Relaxed crystal structures

Sc2WO5 (Pmm2), relaxed in r2SCAN:
{"group": "Pmm2", "cell": {"a": 3.769, "b": 4.039, "c": 6.678}, "sites": [["Sc", "1a", 0, 0, 0], ["Sc", "1d", 0.5, 0.5, 0.2588], ["W", "1b", 0, 0.5, 0.6857], ["O", "1a", 0, 0, 0.6935], ["O", "1b", 0, 0.5, 0.0086], ["O", "1b", 0, 0.5, 0.3847], ["O", "1c", 0.5, 0, 0.148], ["O", "1d", 0.5, 0.5, 0.6769]]}

Sc2WO5 (C2/m), relaxed in r2SCAN:
{"group": "I2/m", "cell": {"a": 8.568, "b": 5.509, "c": 7.879, "beta": 95.1}, "sites": [["W", "4g", 0, 0.2148, 0], ["Sc", "4i", 0.3751, 0, 0.8277], ["Sc", "4i", 0.3289, 0.5, 0.0641], ["O", "4h", 0.5, 0.2486, 0], ["O", "8j", 0.2004, 0.2543, 0.8963], ["O", "4i", 0.0946, 0, 0.1868], ["O", "4i", 0.0796, 0.5, 0.1618]]}

Sc2WO5 (Pnnm), relaxed in r2SCAN:
{"group": "Pnnm", "cell": {"a": 10.063, "b": 10.56, "c": 3.824}, "sites": [["W", "4g", 0.112, 0.9609, 0], ["Sc", "4g", 0.1303, 0.5764, 0], ["Sc", "4g", 0.2051, 0.2691, 0], ["O", "4g", 0.7882, 0.2224, 0], ["O", "4g", 0.0464, 0.1432, 0], ["O", "4g", 0.0634, 0.3956, 0], ["O", "4g", 0.2932, 0.0796, 0], ["O", "4g", 0.3365, 0.4573, 0]]}

Sc2WO5 (P21/c), relaxed in r2SCAN:
{"group": "P2_1/c", "cell": {"a": 12.677, "b": 5.218, "c": 5.609, "beta": 101.39}, "sites": [["W", "4e", 0.0853, 0.0128, 0.929], ["Sc", "4e", 0.2754, -0.0029, 0.6486], ["Sc", "4e", 0.4109, 0.4938, 0.6558], ["O", "4e", 0.05, 0.7901, 0.2037], ["O", "4e", 0.1363, 0.3, 0.1503], ["O", "4e", 0.2428, 0.8569, 0.9937], ["O", "4e", 0.3472, 0.3021, 0.909], ["O", "4e", 0.4346, 0.8502, 0.8116]]}

Sc2WO5 (P42/m), relaxed in r2SCAN:
{"group": "P4_2/m", "cell": {"a": 8.171, "c": 5.589}, "sites": [["W", "4i", 0, 0.5, 0.2115], ["Sc", "4j", 0.6131, 0.3405, 0], ["Sc", "4j", 0.1786, 0.1034, 0], ["O", "2e", 0, 0, 0.25], ["O", "2f", 0.5, 0.5, 0.25], ["O", "8k", 0.3645, 0.1969, 0.2486], ["O", "4j", 0.3535, 0.912, 0], ["O", "4j", 0.105, 0.3358, 0]]}

Sc2WO5 (P21/c), relaxed in r2SCAN:
{"group": "P2_1/c", "cell": {"a": 25.503, "b": 5.184, "c": 5.611, "beta": 100.89}, "sites": [["W", "4e", 0.0503, 0.991, 0.8882], ["W", "4e", 0.1357, 0.0104, 0.7482], ["Sc", "4e", 0.2304, 0.9992, 0.4656], ["Sc", "4e", 0.298, 0.4947, 0.4689], ["Sc", "4e", 0.3869, 0.5027, 0.156], ["Sc", "4e", 0.4553, -0.0015, 0.1561], ["O", "4e", 0.0223, 0.6906, 0.6724], ["O", "4e", 0.0701, 0.2117, 0.6193], ["O", "4e", 0.1174, 0.7863, 0.0215], ["O", "4e", 0.1617, 0.2967, 0.9726], ["O", "4e", 0.214, 0.8552, 0.8093], ["O", "4e", 0.2663, 0.3026, 0.7239], ["O", "4e", 0.3103, 0.8508, 0.6258], ["O", "4e", 0.3744, 0.1468, 1.0008], ["O", "4e", 0.4211, 0.6974, 0.9061], ["O", "4e", 0.4683, 0.1462, 0.8119]]}

Sc2WO5 (C2/m), relaxed in r2SCAN:
{"group": "C2/m", "cell": {"a": 11.714, "b": 5.57, "c": 11.371, "beta": 91.9}, "sites": [["W", "8j", 0.1073, 0.2115, 0.3005], ["Sc", "2a", 0, 0, 0], ["Sc", "2d", 0, 0.5, 0.5], ["Sc", "4i", 0.8317, 0, 0.3784], ["Sc", "4i", 0.3829, 0, 0.1757], ["Sc", "4i", 0.2295, 0.5, 0.0825], ["O", "8j", 0.9545, 0.2576, 0.3671], ["O", "8j", 0.2619, 0.258, 0.2396], ["O", "8j", 0.3613, 0.2467, 0.0367], ["O", "4i", 0.1583, 0, 0.4352], ["O", "4i", 0.154, 0.5, 0.4123], ["O", "4i", 0.0472, 0, 0.1723], ["O", "4i", 0.0627, 0.5, 0.1857]]}

Sc2WO5 (P21/c), relaxed in r2SCAN:
{"group": "P2_1/c", "cell": {"a": 12.318, "b": 5.213, "c": 5.49, "beta": 85.47}, "sites": [["W", "4e", 0.0878, 0.0047, 0.8759], ["Sc", "4e", 0.2643, 1.0203, 0.2855], ["Sc", "4e", 0.4119, 0.5045, 0.3153], ["O", "4e", 0.0513, 0.8026, 0.1884], ["O", "4e", 0.1403, 0.1973, 0.5619], ["O", "4e", 0.2402, 0.8532, 0.9224], ["O", "4e", 0.3494, 0.3, 0.0443], ["O", "4e", 0.4307, 0.8623, 0.1767]]}

Sc2WO5 (Pbca), relaxed in r2SCAN:
{"group": "Pbca", "cell": {"a": 24.797, "b": 5.23, "c": 5.553}, "sites": [["W", "8c", 0.0427, 0.0129, 0.8901], ["Sc", "8c", 0.1379, 0.9946, 0.522], ["Sc", "8c", 0.2078, 0.4891, 0.4673], ["O", "8c", 0.0254, 0.7932, 0.1838], ["O", "8c", 0.068, 0.3028, 0.0852], ["O", "8c", 0.1221, 0.8597, 0.8848], ["O", "8c", 0.1738, 0.3011, 0.7518], ["O", "8c", 0.2186, 0.8513, 0.6037]]}

Sc2WO5 (C2/m), relaxed in r2SCAN:
{"group": "C2/m", "cell": {"a": 12.408, "b": 6.584, "c": 8.877, "beta": 93.62}, "sites": [["Sc", "4i", 0.0854, 0, 0.3654], ["Sc", "4i", 0.2519, 0, 0.014], ["Sc", "8j", 0.1826, 0.2478, 0.6705], ["W", "4g", 0, 0.3173, 0], ["W", "4i", 0.418, 0, 0.704], ["O", "4i", 0.0833, 0, 0.6056], ["O", "4i", 0.2323, 0, 0.2474], ["O", "4i", 0.2696, 0, 0.7825], ["O", "4i", 0.4413, 0, 0.3463], ["O", "8j", 0.0454, 0.2271, 0.199], ["O", "8j", 0.1473, 0.248, 0.9346], ["O", "8j", 0.1575, 0.293, 0.4335]]}

Sc2MoO5 (C2/m), relaxed in r2SCAN:
{"group": "C2/m", "cell": {"a": 12.489, "b": 6.561, "c": 8.829, "beta": 93.72}, "sites": [["Sc", "4i", 0.085, 0, 0.3659], ["Sc", "4i", 0.2417, 0, 0.0143], ["Sc", "8j", 0.1854, 0.2457, 0.674], ["Mo", "4g", 0, 0.3189, 0], ["Mo", "4i", 0.4195, 0, 0.6962], ["O", "4i", 0.0829, 0, 0.6099], ["O", "4i", 0.2304, 0, 0.2493], ["O", "4i", 0.2724, 0, 0.7854], ["O", "4i", 0.4419, 0, 0.3446], ["O", "8j", 0.0489, 0.2271, 0.1938], ["O", "8j", 0.1486, 0.2576, 0.9306], ["O", "8j", 0.1572, 0.2906, 0.4362]]}

Sc2MoO5 (P21/c), relaxed in r2SCAN:
{"group": "P2_1/c", "cell": {"a": 25.54, "b": 5.168, "c": 5.601, "beta": 101.09}, "sites": [["Mo", "4e", 0.05, 0.9891, 0.8843], ["Mo", "4e", 0.1353, 0.0108, 0.7466], ["Sc", "4e", 0.2297, 0.9991, 0.462], ["Sc", "4e", 0.2978, 0.4943, 0.4657], ["Sc", "4e", 0.3866, 0.503, 0.1542], ["Sc", "4e", 0.4553, -0.0018, 0.1553], ["O", "4e", 0.0224, 0.6894, 0.671], ["O", "4e", 0.07, 0.2075, 0.6184], ["O", "4e", 0.1168, 0.788, 0.0177], ["O", "4e", 0.161, 0.2957, 0.9693], ["O", "4e", 0.2138, 0.8555, 0.8041], ["O", "4e", 0.2657, 0.3031, 0.7199], ["O", "4e", 0.3099, 0.8516, 0.622], ["O", "4e", 0.3742, 0.1464, 0.9987], ["O", "4e", 0.4209, 0.6971, 0.9046], ["O", "4e", 0.4683, 0.1459, 0.8111]]}
